Relaxed structures: Im-3m K(110) on P-3m1 MgO2H2(0001)

3 cells of K(110) on 7 of MgO2H2(0001), with [001] along [1-100]; the film is strained by +1.9% and −2.9% in the plane and −0.5% along its normal. The learned potential PET-MAD placed the film on the substrate, for up to three pairs of terminations. DFT then relaxed up to 6 Å on each side of the interface, with the rest of the substrate held and the rest of the film rigid, and the same atoms of each slab alone.

The interface (H56K12Mg28O56), relaxed in r2SCAN+rVV10:
152
Lattice="0 5.4035 0 -10.9191 -2.7018 0 0 0 44.8" pbc="T T F"
H -9.348 -1.811 7.047
H -10.908 0.891 7.047
H -7.788 0.891 7.047
H -4.668 0.891 7.047
H -1.549 0.891 7.047
H -6.228 3.593 7.047
H -3.109 3.593 7.047
O -9.354 -1.805 8.002
O -10.914 0.896 8.002
O -7.794 0.896 8.002
O -4.675 0.896 8.002
O -1.555 0.896 8.002
O -6.235 3.598 8.002
O -3.115 3.598 8.002
Mg -9.355 -0.004 9.026
Mg -6.235 -0.004 9.026
Mg -3.115 -0.004 9.026
Mg -10.915 2.698 9.026
Mg -7.795 2.698 9.026
Mg -4.675 2.698 9.026
Mg -1.555 2.698 9.026
O -10.912 -0.906 10.072
O -7.793 -0.906 10.072
O -4.673 -0.906 10.072
O -9.353 1.796 10.072
O -6.233 1.796 10.072
O -3.113 1.796 10.072
O -1.553 4.498 10.072
H -10.917 -0.904 11.031
H -7.797 -0.904 11.031
H -4.678 -0.904 11.031
H -9.357 1.798 11.031
H -6.237 1.798 11.031
H -3.118 1.798 11.031
H -1.558 4.5 11.031
H -9.359 -1.801 11.652
H -7.799 0.901 11.652
H -4.68 0.901 11.652
H -1.56 0.901 11.652
H -6.24 3.602 11.652
H -3.12 3.602 11.652
H 0 3.602 11.652
O -9.359 -1.801 12.617
O -7.799 0.901 12.617
O -4.68 0.901 12.617
O -1.56 0.901 12.617
O -6.24 3.602 12.617
O -3.12 3.602 12.617
O 0 3.602 12.617
Mg -9.359 0 13.654
Mg -6.24 0 13.654
Mg -3.12 0 13.654
Mg 0 0 13.654
Mg -7.799 2.702 13.654
Mg -4.68 2.702 13.654
Mg -1.56 2.702 13.654
O -7.799 -0.901 14.692
O -4.68 -0.901 14.692
O -9.359 1.801 14.692
O -6.24 1.801 14.692
O -3.12 1.801 14.692
O 0 1.801 14.692
O -1.56 4.503 14.692
H -7.799 -0.901 15.657
H -4.68 -0.901 15.657
H -9.359 1.801 15.657
H -6.24 1.801 15.657
H -3.12 1.801 15.657
H 0 1.801 15.657
H -1.56 4.503 15.657
H -9.359 -1.801 16.226
H -7.799 0.901 16.226
H -4.68 0.901 16.226
H -1.56 0.901 16.226
H -6.24 3.602 16.226
H -3.12 3.602 16.226
H 0 3.602 16.226
O -9.359 -1.801 17.19
O -7.799 0.901 17.19
O -4.68 0.901 17.19
O -1.56 0.901 17.19
O -6.24 3.602 17.19
O -3.12 3.602 17.19
O 0 3.602 17.19
Mg -9.359 0 18.228
Mg -6.24 0 18.228
Mg -3.12 0 18.228
Mg 0 0 18.228
Mg -7.799 2.702 18.228
Mg -4.68 2.702 18.228
Mg -1.56 2.702 18.228
O -7.799 -0.901 19.266
O -4.68 -0.901 19.266
O -9.359 1.801 19.266
O -6.24 1.801 19.266
O -3.12 1.801 19.266
O 0 1.801 19.266
O -1.56 4.503 19.266
H -7.88 -1.034 20.215
H -4.609 -0.79 20.218
H -9.227 1.743 20.216
H -3.04 1.672 20.215
H -6.313 1.907 20.218
H -0.003 1.972 20.212
H -1.691 4.441 20.216
H -9.553 -1.872 20.829
H -7.673 0.712 20.845
H -1.376 0.822 20.832
H -3.255 3.424 20.846
H -4.8 1.032 20.883
H -10.918 1.106 20.857
H -6.12 3.731 20.878
O -9.392 -1.821 21.776
O -7.779 0.862 21.79
O -4.706 0.912 21.832
O -1.533 0.88 21.78
O -6.216 3.612 21.828
O -3.147 3.568 21.791
O -0.002 3.628 21.802
Mg -7.796 2.688 22.743
Mg -9.366 -0.007 22.797
Mg -3.128 -0.011 22.754
Mg -1.558 2.696 22.79
Mg -6.246 -0.014 22.931
Mg -0.002 0.001 22.913
Mg -4.678 2.691 22.931
O -7.858 -0.938 23.884
O -4.65 -0.892 23.905
O -9.332 1.795 23.873
O -6.273 1.809 23.902
O -3.067 1.768 23.886
O -0.005 1.82 23.881
O -1.593 4.495 23.879
H -8.22 -1.325 24.688
H -2.683 1.42 24.698
H -4.553 -0.687 24.842
H -8.992 1.671 24.767
H -6.411 2.004 24.836
H -0.001 2.112 24.8
H -1.961 4.331 24.754
K -0.057 5.182 26.438
K -3.88 2.488 26.745
K -7.242 -0.192 26.788
K -0.703 2.454 30.277
K -8.003 2.455 30.387
K -4.325 -0.252 30.477
K -8.061 -0.259 34.147
K -4.421 2.443 34.147
K -0.782 5.145 34.147
K -4.42 -0.26 37.871
K -8.06 2.441 37.871
K -0.78 2.441 37.871

The strained slab of Im-3m K(110) alone (K12), relaxed in r2SCAN+rVV10:
12
Lattice="0 5.4035 0 -10.9191 -2.7018 0 0 0 25.6" pbc="T T F"
K -7.658 -0.28 7.246
K -0.398 5.136 7.239
K -4.02 2.422 7.252
K -4.453 -0.269 10.939
K -8.094 2.431 10.946
K -0.816 2.429 10.936
K -8.106 -0.278 14.637
K -4.466 2.424 14.637
K -0.827 5.126 14.637
K -4.465 -0.279 18.361
K -8.105 2.423 18.361
K -0.825 2.423 18.361
